Relaxed structures from a DFT study of these cases:
- a 2-atom Cu cluster on bare α-MoO3(010)
- a single Cu adatom on bare α-MoO3(010)
- a 3-atom Cu cluster on bare α-MoO3(010)
- a 4-atom Cu cluster on bare α-MoO3(010)
- a 5-atom Cu cluster on bare α-MoO3(010)
- a 6-atom Cu cluster on bare α-MoO3(010)

They can include metastable forms and reference structures, such as a clean host or a free molecule. Learned potentials proposed many of the starting structures, and made any amorphous part.

A slab (Cu5Mo18O54, net moment 1 μB), relaxed in rev-vdW-DF2 with the first 27 atoms held:
77
Lattice="11.0355 0 0 0 11.7096 0 0 0 24.7" pbc="T T F"
O 2.754 3.767 2
O 6.432 3.767 2
O 10.111 3.767 2
O 2.754 7.671 2
O 6.432 7.671 2
O 10.111 7.671 2
O 2.754 11.574 2
O 6.432 11.574 2
O 10.111 11.574 2
Mo 2.754 3.602 3.657
Mo 6.432 3.602 3.657
Mo 10.111 3.602 3.657
Mo 2.754 7.505 3.657
Mo 6.432 7.505 3.657
Mo 10.111 7.505 3.657
Mo 2.754 11.408 3.657
Mo 6.432 11.408 3.657
Mo 10.111 11.408 3.657
O 2.754 1.868 3.876
O 6.432 1.868 3.876
O 10.111 1.868 3.876
O 2.754 5.771 3.876
O 6.432 5.771 3.876
O 10.111 5.771 3.876
O 2.754 9.674 3.876
O 6.432 9.674 3.876
O 10.111 9.674 3.876
O 4.594 0.011 4.186
O 0.906 3.886 4.244
O 4.594 3.886 4.21
O 8.278 3.868 4.241
O 0.91 7.8 4.198
O 4.595 7.803 4.174
O 8.274 7.788 4.209
O 0.883 11.695 4.271
O 8.3 11.679 4.285
O 2.775 11.689 5.937
O 2.768 3.908 5.987
O 6.405 3.896 6.031
O 2.745 7.824 6.016
O 6.43 7.792 6.046
O 6.399 11.704 5.951
O 10.129 3.867 6.133
O 10.125 7.802 6.091
O 4.574 5.941 6.324
O 4.589 9.804 6.277
O 0.972 1.974 6.435
O 8.245 1.951 6.448
O 0.93 5.875 6.438
O 10.123 0.035 6.497
Mo 4.591 0.176 6.472
O 4.571 1.968 6.512
Mo 4.592 4.179 6.532
O 8.283 5.815 6.463
O 0.926 9.831 6.47
O 8.265 9.785 6.483
Mo 8.26 3.785 6.629
Mo 0.927 4.096 6.588
Mo 0.92 8.021 6.635
Mo 4.596 8.037 6.577
Mo 0.971 0.187 6.672
Mo 8.271 7.656 6.654
Mo 8.216 11.589 6.68
O 4.6 11.566 8.226
O 7.699 0.044 8.335
O 1.483 0.124 8.341
O 1.067 3.916 8.326
O 4.577 4.109 8.27
O 8.229 7.797 8.326
O 0.957 7.856 8.307
O 4.592 7.949 8.26
O 8.126 3.862 8.371
Cu 3.131 0.807 9.232
Cu 6.071 0.794 9.238
Cu 2.154 2.915 9.449
Cu 7.04 2.894 9.534
Cu 4.605 2.682 9.568

A slab (Cu5Mo18O54, net moment 0.9 μB), relaxed in PBEsol with the first 27 atoms held:
77
Lattice="11.0355 0 0 0 11.7096 0 0 0 24.7" pbc="T T F"
O 2.754 3.767 2
O 6.432 3.767 2
O 10.111 3.767 2
O 2.754 7.671 2
O 6.432 7.671 2
O 10.111 7.671 2
O 2.754 11.574 2
O 6.432 11.574 2
O 10.111 11.574 2
Mo 2.754 3.602 3.657
Mo 6.432 3.602 3.657
Mo 10.111 3.602 3.657
Mo 2.754 7.505 3.657
Mo 6.432 7.505 3.657
Mo 10.111 7.505 3.657
Mo 2.754 11.408 3.657
Mo 6.432 11.408 3.657
Mo 10.111 11.408 3.657
O 2.754 1.868 3.876
O 6.432 1.868 3.876
O 10.111 1.868 3.876
O 2.754 5.771 3.876
O 6.432 5.771 3.876
O 10.111 5.771 3.876
O 2.754 9.674 3.876
O 6.432 9.674 3.876
O 10.111 9.674 3.876
O 0.916 3.855 4.18
O 0.913 7.77 4.191
O 4.598 7.759 4.213
O 8.267 7.753 4.22
O 0.913 11.672 4.216
O 4.588 11.672 4.243
O 8.259 3.842 4.276
O 4.603 3.851 4.292
O 8.277 11.661 4.257
O 6.431 11.598 5.948
O 2.756 3.858 5.997
O 10.129 3.874 6.016
O 2.741 7.824 6.007
O 10.132 7.784 6.03
O 2.761 0.024 6.102
O 10.1 0.019 6.102
O 6.415 3.991 6.066
O 6.423 7.803 6.058
O 0.922 1.988 6.393
O 8.312 5.827 6.408
O 0.942 5.851 6.377
O 4.522 5.888 6.394
O 8.319 9.735 6.372
O 0.91 9.817 6.406
O 4.556 9.784 6.352
O 4.642 1.904 6.514
O 8.234 1.944 6.507
Mo 8.336 3.994 6.548
Mo 4.538 4.128 6.497
Mo 8.272 11.557 6.536
Mo 0.911 0.196 6.617
Mo 0.917 4.079 6.59
Mo 8.278 7.779 6.579
Mo 4.584 7.944 6.565
Mo 0.913 8.022 6.567
Mo 4.587 11.684 6.56
Cu 6.441 2.06 7.064
O 8.249 7.812 8.249
O 0.919 7.851 8.233
O 4.607 7.859 8.236
O 0.911 0.085 8.289
O 0.917 3.956 8.263
O 4.483 3.973 8.252
O 8.42 3.974 8.306
O 4.861 11.562 8.282
O 7.976 11.577 8.258
Cu 6.425 0.618 9.131
Cu 5.244 2.707 9.307
Cu 7.606 2.702 9.326
Cu 6.407 1.828 11.124

A slab (Cu5Mo18O54, net moment 0.9 μB), relaxed in rev-vdW-DF2 with the first 27 atoms held:
77
Lattice="11.0355 0 0 0 11.7096 0 0 0 24.7" pbc="T T F"
O 2.754 3.767 2
O 6.432 3.767 2
O 10.111 3.767 2
O 2.754 7.671 2
O 6.432 7.671 2
O 10.111 7.671 2
O 2.754 11.574 2
O 6.432 11.574 2
O 10.111 11.574 2
Mo 2.754 3.602 3.657
Mo 6.432 3.602 3.657
Mo 10.111 3.602 3.657
Mo 2.754 7.505 3.657
Mo 6.432 7.505 3.657
Mo 10.111 7.505 3.657
Mo 2.754 11.408 3.657
Mo 6.432 11.408 3.657
Mo 10.111 11.408 3.657
O 2.754 1.868 3.876
O 6.432 1.868 3.876
O 10.111 1.868 3.876
O 2.754 5.771 3.876
O 6.432 5.771 3.876
O 10.111 5.771 3.876
O 2.754 9.674 3.876
O 6.432 9.674 3.876
O 10.111 9.674 3.876
O 0.916 3.864 4.19
O 0.913 7.779 4.202
O 4.598 7.769 4.225
O 8.267 7.763 4.232
O 0.913 11.679 4.225
O 4.604 3.86 4.304
O 8.259 3.85 4.288
O 4.588 11.682 4.255
O 8.276 11.671 4.269
O 2.755 3.849 6.03
O 10.131 3.866 6.048
O 2.74 7.817 6.045
O 6.432 11.608 5.989
O 2.757 0.019 6.131
O 10.1 0.018 6.132
O 6.417 3.977 6.105
O 6.424 7.795 6.09
O 10.133 7.779 6.067
O 0.92 1.986 6.436
O 0.943 5.848 6.421
O 4.526 5.882 6.436
O 8.321 9.733 6.407
O 4.554 9.779 6.384
O 8.311 5.828 6.45
O 0.909 9.814 6.452
O 4.636 1.91 6.565
O 8.238 1.946 6.559
Mo 8.34 3.986 6.604
Mo 4.537 4.11 6.555
Mo 8.277 7.776 6.637
Mo 4.585 7.932 6.622
Mo 0.913 8.008 6.629
Mo 8.273 11.559 6.592
Mo 4.582 11.679 6.613
Mo 0.911 0.184 6.679
Mo 0.918 4.066 6.651
Cu 6.439 2.057 7.184
O 0.917 3.957 8.333
O 4.477 3.979 8.32
O 8.249 7.817 8.316
O 0.918 7.852 8.305
O 4.609 7.87 8.303
O 4.837 11.555 8.344
O 7.995 11.568 8.323
O 0.912 0.09 8.361
O 8.423 3.981 8.37
Cu 6.423 0.598 9.258
Cu 5.218 2.725 9.452
Cu 7.622 2.726 9.469
Cu 6.404 1.816 11.285

A slab (Cu6Mo18O54), relaxed in r2SCAN+rVV10 with the first 27 atoms held:
78
Lattice="11.0355 0 0 0 11.7096 0 0 0 24.7" pbc="T T F"
O 2.754 3.767 2
O 6.432 3.767 2
O 10.111 3.767 2
O 2.754 7.671 2
O 6.432 7.671 2
O 10.111 7.671 2
O 2.754 11.574 2
O 6.432 11.574 2
O 10.111 11.574 2
Mo 2.754 3.602 3.657
Mo 6.432 3.602 3.657
Mo 10.111 3.602 3.657
Mo 2.754 7.505 3.657
Mo 6.432 7.505 3.657
Mo 10.111 7.505 3.657
Mo 2.754 11.408 3.657
Mo 6.432 11.408 3.657
Mo 10.111 11.408 3.657
O 2.754 1.868 3.876
O 6.432 1.868 3.876
O 10.111 1.868 3.876
O 2.754 5.771 3.876
O 6.432 5.771 3.876
O 10.111 5.771 3.876
O 2.754 9.674 3.876
O 6.432 9.674 3.876
O 10.111 9.674 3.876
O 0.937 3.903 4.241
O 4.585 3.875 4.249
O 8.268 3.896 4.177
O 0.899 7.787 4.241
O 4.592 7.764 4.193
O 8.278 7.789 4.234
O 0.917 11.699 4.178
O 4.593 11.682 4.192
O 8.269 11.704 4.177
O 10.103 3.912 5.908
O 2.735 7.792 5.943
O 10.105 0.026 5.98
O 6.486 3.901 6.023
O 6.418 7.8 6.014
O 2.742 11.695 6.02
O 6.451 11.695 6.026
O 10.106 7.798 6.109
O 2.75 3.897 6.168
O 0.906 2.011 6.335
O 0.881 9.802 6.332
O 8.289 9.809 6.337
O 4.615 1.938 6.368
O 8.282 2.029 6.38
O 4.608 5.848 6.402
O 8.276 5.906 6.384
O 4.597 9.716 6.393
Mo 0.916 0.236 6.549
Mo 0.904 4.089 6.509
Mo 8.309 4.135 6.532
O 0.892 5.876 6.456
Mo 0.927 8.052 6.497
Mo 8.228 8.063 6.518
Mo 8.271 0.256 6.56
Mo 4.64 3.72 6.554
Mo 4.558 7.658 6.557
Mo 4.594 11.53 6.589
O 0.912 0.079 8.213
O 8.288 0.071 8.221
O 0.581 3.863 8.244
O 8.581 4.01 8.238
O 8.101 7.92 8.248
O 1.246 7.954 8.242
O 4.576 11.698 8.247
O 4.765 3.859 8.28
O 4.267 7.767 8.257
Cu 10.081 4.866 9.134
Cu 2.764 6.908 9.139
Cu 9.019 6.884 9.439
Cu 1.55 4.904 9.534
Cu 3.843 4.906 9.463
Cu 0.277 6.867 9.475

A slab (Cu6Mo18O54), relaxed in r2SCAN+rVV10 with the first 27 atoms held:
78
Lattice="11.0355 0 0 0 11.7096 0 0 0 24.7" pbc="T T F"
O 2.754 3.767 2
O 6.432 3.767 2
O 10.111 3.767 2
O 2.754 7.671 2
O 6.432 7.671 2
O 10.111 7.671 2
O 2.754 11.574 2
O 6.432 11.574 2
O 10.111 11.574 2
Mo 2.754 3.602 3.657
Mo 6.432 3.602 3.657
Mo 10.111 3.602 3.657
Mo 2.754 7.505 3.657
Mo 6.432 7.505 3.657
Mo 10.111 7.505 3.657
Mo 2.754 11.408 3.657
Mo 6.432 11.408 3.657
Mo 10.111 11.408 3.657
O 2.754 1.868 3.876
O 6.432 1.868 3.876
O 10.111 1.868 3.876
O 2.754 5.771 3.876
O 6.432 5.771 3.876
O 10.111 5.771 3.876
O 2.754 9.674 3.876
O 6.432 9.674 3.876
O 10.111 9.674 3.876
O 4.594 0.011 4.215
O 0.909 3.869 4.226
O 4.591 3.885 4.201
O 8.281 3.911 4.219
O 0.911 7.78 4.203
O 4.592 7.805 4.171
O 8.276 7.794 4.194
O 0.908 11.683 4.234
O 8.277 11.677 4.196
O 6.411 3.892 5.95
O 2.774 11.692 5.936
O 6.415 -0.001 6.001
O 2.782 3.9 5.974
O 2.762 7.802 6.013
O 6.453 7.825 6
O 10.099 0.006 6.125
O 10.109 3.881 6.107
O 10.073 7.785 6.068
O 8.256 1.986 6.154
O 4.621 5.94 6.246
O 4.618 9.814 6.301
O 0.932 1.957 6.394
O 0.909 5.82 6.428
O 0.896 9.765 6.383
Mo 4.574 0.196 6.482
O 4.593 1.973 6.489
Mo 8.264 4.063 6.543
Mo 4.594 4.2 6.461
O 8.235 5.826 6.537
Mo 4.59 8.051 6.537
O 8.258 9.852 6.494
Mo 0.934 11.559 6.541
Mo 8.26 0.257 6.554
Mo 0.942 3.767 6.588
Mo 0.914 7.646 6.602
Mo 8.267 8.063 6.622
O 1.269 0.013 8.232
O 8.111 3.607 8.212
O 4.572 4.164 8.197
O 4.577 7.896 8.203
O 4.35 11.605 8.222
O 8.122 0.457 8.262
O 1.173 3.853 8.308
O 0.966 7.82 8.258
O 8.246 7.878 8.28
Cu 7.213 2.091 9.048
Cu 2.741 0.72 9.191
Cu 2.321 3.01 9.508
Cu 5.008 2.99 9.525
Cu 5.334 0.765 9.61
Cu 3.657 1.835 11.03

A slab (Cu6Mo18O54), relaxed in r2SCAN+rVV10 with the first 27 atoms held:
78
Lattice="11.0355 0 0 0 11.7096 0 0 0 24.7" pbc="T T F"
O 2.754 3.767 2
O 6.432 3.767 2
O 10.111 3.767 2
O 2.754 7.671 2
O 6.432 7.671 2
O 10.111 7.671 2
O 2.754 11.574 2
O 6.432 11.574 2
O 10.111 11.574 2
Mo 2.754 3.602 3.657
Mo 6.432 3.602 3.657
Mo 10.111 3.602 3.657
Mo 2.754 7.505 3.657
Mo 6.432 7.505 3.657
Mo 10.111 7.505 3.657
Mo 2.754 11.408 3.657
Mo 6.432 11.408 3.657
Mo 10.111 11.408 3.657
O 2.754 1.868 3.876
O 6.432 1.868 3.876
O 10.111 1.868 3.876
O 2.754 5.771 3.876
O 6.432 5.771 3.876
O 10.111 5.771 3.876
O 2.754 9.674 3.876
O 6.432 9.674 3.876
O 10.111 9.674 3.876
O 4.596 0.014 4.223
O 8.269 0.015 4.221
O 0.915 3.87 4.214
O 4.586 3.885 4.227
O 8.278 3.885 4.223
O 0.915 7.775 4.154
O 4.602 7.782 4.22
O 8.261 7.783 4.218
O 0.915 11.68 4.173
O 6.434 3.905 5.938
O 2.77 0.006 6.023
O 6.433 0.007 5.961
O 10.094 0.007 6.019
O 2.749 7.786 5.966
O 6.434 7.817 6.044
O 10.113 7.787 5.963
O 2.801 3.893 6.131
O 10.062 3.891 6.125
O 4.6 9.79 6.182
O 8.264 9.792 6.179
O 0.915 1.946 6.406
O 0.914 5.837 6.39
O 4.606 5.936 6.449
O 8.259 5.936 6.446
O 0.913 9.751 6.365
Mo 4.592 0.186 6.518
Mo 8.272 0.191 6.517
Mo 4.556 8.043 6.462
Mo 8.307 8.05 6.459
O 4.62 1.955 6.554
O 8.245 1.957 6.554
Mo 0.915 3.753 6.647
Mo 4.622 4.146 6.577
Mo 8.244 4.151 6.576
Mo 0.914 7.653 6.587
Mo 0.914 11.557 6.606
O 0.913 7.8 8.249
O 4.36 8.173 8.226
O 8.504 8.176 8.224
O 4.656 11.433 8.197
O 8.211 11.436 8.194
O 0.912 3.889 8.308
O 4.939 4.051 8.27
O 7.93 4.055 8.269
O 0.912 11.664 8.27
Cu 6.433 5.053 9.101
Cu 5.225 9.867 9.105
Cu 7.641 9.873 9.105
Cu 5.311 7.106 9.449
Cu 7.564 7.101 9.451
Cu 6.437 8.777 10.776

A slab (Cu6Mo18O54), relaxed in PBEsol with the first 27 atoms held:
78
Lattice="11.0355 0 0 0 11.7096 0 0 0 24.7" pbc="T T F"
O 2.754 3.767 2
O 6.432 3.767 2
O 10.111 3.767 2
O 2.754 7.671 2
O 6.432 7.671 2
O 10.111 7.671 2
O 2.754 11.574 2
O 6.432 11.574 2
O 10.111 11.574 2
Mo 2.754 3.602 3.657
Mo 6.432 3.602 3.657
Mo 10.111 3.602 3.657
Mo 2.754 7.505 3.657
Mo 6.432 7.505 3.657
Mo 10.111 7.505 3.657
Mo 2.754 11.408 3.657
Mo 6.432 11.408 3.657
Mo 10.111 11.408 3.657
O 2.754 1.868 3.876
O 6.432 1.868 3.876
O 10.111 1.868 3.876
O 2.754 5.771 3.876
O 6.432 5.771 3.876
O 10.111 5.771 3.876
O 2.754 9.674 3.876
O 6.432 9.674 3.876
O 10.111 9.674 3.876
O 0.938 3.896 4.239
O 4.584 3.87 4.247
O 8.269 3.889 4.174
O 0.9 7.784 4.239
O 4.591 7.761 4.189
O 8.277 7.785 4.233
O 0.917 11.693 4.176
O 4.593 11.677 4.187
O 8.269 11.698 4.174
O 10.105 3.907 5.905
O 2.739 7.796 5.936
O 10.105 0.03 5.978
O 6.481 3.899 6.023
O 6.411 7.799 6.017
O 2.748 11.693 6.019
O 6.445 11.693 6.022
O 10.106 7.799 6.106
O 2.755 3.894 6.168
O 0.911 2.006 6.35
O 0.883 9.791 6.343
O 8.284 9.801 6.349
O 4.617 1.931 6.372
O 8.276 2.024 6.392
O 4.607 5.842 6.386
O 0.896 5.869 6.444
O 8.273 5.898 6.373
O 4.598 9.708 6.4
Mo 0.915 0.216 6.542
Mo 4.638 3.716 6.538
Mo 0.904 4.071 6.5
Mo 8.311 4.119 6.524
Mo 4.554 7.649 6.541
Mo 0.926 8.028 6.488
Mo 8.23 8.042 6.509
Mo 8.27 0.238 6.553
Mo 4.594 11.524 6.577
O 0.907 0.057 8.209
O 8.29 0.056 8.218
O 0.576 3.866 8.244
O 8.607 4.015 8.232
O 4.243 7.743 8.245
O 1.248 7.923 8.238
O 8.12 7.89 8.244
O 4.578 11.695 8.239
O 4.748 3.869 8.269
Cu 10.085 4.858 9.127
Cu 2.763 6.897 9.13
Cu 9.026 6.878 9.439
Cu 1.548 4.891 9.524
Cu 3.841 4.891 9.458
Cu 0.283 6.857 9.474

A slab (Cu6Mo18O54), relaxed in rev-vdW-DF2 with the first 27 atoms held:
78
Lattice="11.0355 0 0 0 11.7096 0 0 0 24.7" pbc="T T F"
O 2.754 3.767 2
O 6.432 3.767 2
O 10.111 3.767 2
O 2.754 7.671 2
O 6.432 7.671 2
O 10.111 7.671 2
O 2.754 11.574 2
O 6.432 11.574 2
O 10.111 11.574 2
Mo 2.754 3.602 3.657
Mo 6.432 3.602 3.657
Mo 10.111 3.602 3.657
Mo 2.754 7.505 3.657
Mo 6.432 7.505 3.657
Mo 10.111 7.505 3.657
Mo 2.754 11.408 3.657
Mo 6.432 11.408 3.657
Mo 10.111 11.408 3.657
O 2.754 1.868 3.876
O 6.432 1.868 3.876
O 10.111 1.868 3.876
O 2.754 5.771 3.876
O 6.432 5.771 3.876
O 10.111 5.771 3.876
O 2.754 9.674 3.876
O 6.432 9.674 3.876
O 10.111 9.674 3.876
O 8.269 3.897 4.185
O 4.592 7.768 4.202
O 8.279 7.791 4.247
O 0.917 11.7 4.192
O 4.593 11.685 4.201
O 8.27 11.706 4.187
O 0.938 3.901 4.256
O 4.582 3.876 4.263
O 0.898 7.788 4.254
O 10.101 3.905 5.942
O 10.106 0.018 6.022
O 6.482 3.894 6.045
O 2.74 7.785 5.971
O 6.414 7.791 6.041
O 10.105 7.787 6.15
O 2.745 11.692 6.059
O 6.448 11.689 6.061
O 2.753 3.891 6.209
O 4.615 1.928 6.411
O 0.906 2.002 6.393
O 8.279 2.018 6.425
O 4.613 5.839 6.445
O 8.27 5.895 6.434
O 4.599 9.708 6.436
O 0.889 9.787 6.388
O 8.284 9.799 6.388
O 0.896 5.869 6.496
Mo 0.927 8.011 6.55
Mo 0.914 0.201 6.606
Mo 8.272 0.222 6.615
Mo 4.641 3.725 6.599
Mo 0.899 4.058 6.561
Mo 8.308 4.102 6.582
Mo 4.558 7.66 6.6
Mo 8.227 8.03 6.571
Mo 4.593 11.537 6.638
O 0.912 0.064 8.284
O 8.286 0.064 8.29
O 0.582 3.868 8.309
O 4.777 3.855 8.336
O 8.575 3.992 8.3
O 4.276 7.764 8.314
O 1.232 7.918 8.305
O 8.092 7.904 8.311
O 4.579 11.686 8.312
Cu 10.051 4.865 9.253
Cu 2.796 6.89 9.255
Cu 3.876 4.853 9.602
Cu 0.277 6.874 9.623
Cu 8.987 6.915 9.586
Cu 1.551 4.873 9.662

A slab (Cu6Mo18O54), relaxed in PBEsol with the first 27 atoms held:
78
Lattice="11.0355 0 0 0 11.7096 0 0 0 24.7" pbc="T T F"
O 2.754 3.767 2
O 6.432 3.767 2
O 10.111 3.767 2
O 2.754 7.671 2
O 6.432 7.671 2
O 10.111 7.671 2
O 2.754 11.574 2
O 6.432 11.574 2
O 10.111 11.574 2
Mo 2.754 3.602 3.657
Mo 6.432 3.602 3.657
Mo 10.111 3.602 3.657
Mo 2.754 7.505 3.657
Mo 6.432 7.505 3.657
Mo 10.111 7.505 3.657
Mo 2.754 11.408 3.657
Mo 6.432 11.408 3.657
Mo 10.111 11.408 3.657
O 2.754 1.868 3.876
O 6.432 1.868 3.876
O 10.111 1.868 3.876
O 2.754 5.771 3.876
O 6.432 5.771 3.876
O 10.111 5.771 3.876
O 2.754 9.674 3.876
O 6.432 9.674 3.876
O 10.111 9.674 3.876
O 4.593 0.004 4.21
O 0.909 3.867 4.223
O 4.591 3.882 4.197
O 8.282 3.907 4.217
O 0.911 7.777 4.198
O 4.591 7.8 4.169
O 8.276 7.789 4.189
O 0.908 11.679 4.237
O 8.279 11.672 4.193
O 6.413 3.897 5.934
O 2.771 11.692 5.93
O 2.777 3.902 5.964
O 2.756 7.802 6.011
O 6.453 7.829 5.997
O 6.415 11.704 5.991
O 10.103 0.005 6.143
O 10.115 3.881 6.117
O 10.08 7.782 6.065
O 8.26 1.98 6.157
O 4.617 5.932 6.256
O 4.612 9.812 6.318
O 0.93 1.953 6.379
Mo 4.595 4.179 6.445
O 0.907 5.813 6.433
O 0.894 9.761 6.389
Mo 4.574 0.181 6.472
O 4.595 1.967 6.465
Mo 8.26 4.043 6.534
O 8.237 5.818 6.542
Mo 4.59 8.034 6.529
O 8.259 9.845 6.506
Mo 0.934 11.557 6.525
Mo 8.252 0.237 6.55
Mo 0.943 3.761 6.572
Mo 0.912 7.64 6.59
Mo 8.267 8.043 6.617
O 1.297 0.025 8.216
O 8.082 3.583 8.206
O 4.585 4.129 8.185
O 4.58 7.874 8.197
O 4.349 11.618 8.223
O 8.087 0.457 8.26
O 1.193 3.831 8.297
O 0.96 7.816 8.251
O 8.242 7.859 8.279
Cu 7.204 2.08 9.038
Cu 2.743 0.717 9.184
Cu 2.313 3.011 9.512
Cu 4.997 2.993 9.53
Cu 5.319 0.766 9.609
Cu 3.646 1.832 11.032

A slab (Cu6Mo18O54), relaxed in rev-vdW-DF2 with the first 27 atoms held:
78
Lattice="11.0355 0 0 0 11.7096 0 0 0 24.7" pbc="T T F"
O 2.754 3.767 2
O 6.432 3.767 2
O 10.111 3.767 2
O 2.754 7.671 2
O 6.432 7.671 2
O 10.111 7.671 2
O 2.754 11.574 2
O 6.432 11.574 2
O 10.111 11.574 2
Mo 2.754 3.602 3.657
Mo 6.432 3.602 3.657
Mo 10.111 3.602 3.657
Mo 2.754 7.505 3.657
Mo 6.432 7.505 3.657
Mo 10.111 7.505 3.657
Mo 2.754 11.408 3.657
Mo 6.432 11.408 3.657
Mo 10.111 11.408 3.657
O 2.754 1.868 3.876
O 6.432 1.868 3.876
O 10.111 1.868 3.876
O 2.754 5.771 3.876
O 6.432 5.771 3.876
O 10.111 5.771 3.876
O 2.754 9.674 3.876
O 6.432 9.674 3.876
O 10.111 9.674 3.876
O 4.594 0.008 4.227
O 0.909 3.869 4.238
O 4.591 3.887 4.216
O 8.282 3.91 4.231
O 0.911 7.78 4.215
O 4.591 7.807 4.188
O 8.276 7.795 4.2
O 8.279 11.679 4.211
O 0.907 11.684 4.251
O 2.776 3.889 6.002
O 6.416 3.885 5.977
O 6.453 7.817 6.043
O 2.77 11.684 5.966
O 6.416 11.7 6.033
O 10.113 3.874 6.146
O 2.759 7.793 6.051
O 10.077 7.773 6.112
O 8.255 1.977 6.215
O 10.102 11.706 6.167
O 4.619 5.925 6.296
O 0.933 1.944 6.434
O 0.896 9.749 6.42
O 4.613 9.805 6.358
Mo 4.573 0.169 6.53
O 4.595 1.966 6.515
Mo 4.596 4.162 6.505
O 0.909 5.809 6.47
O 8.257 9.837 6.549
Mo 8.254 0.223 6.61
Mo 0.941 3.765 6.629
Mo 8.262 4.035 6.595
O 8.236 5.821 6.58
Mo 0.914 7.647 6.65
Mo 4.59 8.019 6.591
Mo 0.931 11.556 6.579
Mo 8.264 8.025 6.686
O 8.121 0.432 8.329
O 8.113 3.607 8.282
O 4.584 4.13 8.251
O 0.966 7.814 8.32
O 4.576 7.876 8.27
O 4.356 11.622 8.288
O 1.256 11.705 8.286
O 1.16 3.843 8.364
O 8.24 7.861 8.359
Cu 7.234 2.085 9.171
Cu 2.708 0.692 9.307
Cu 2.257 3.011 9.642
Cu 5.331 0.751 9.734
Cu 5.005 3.011 9.655
Cu 3.625 1.829 11.173
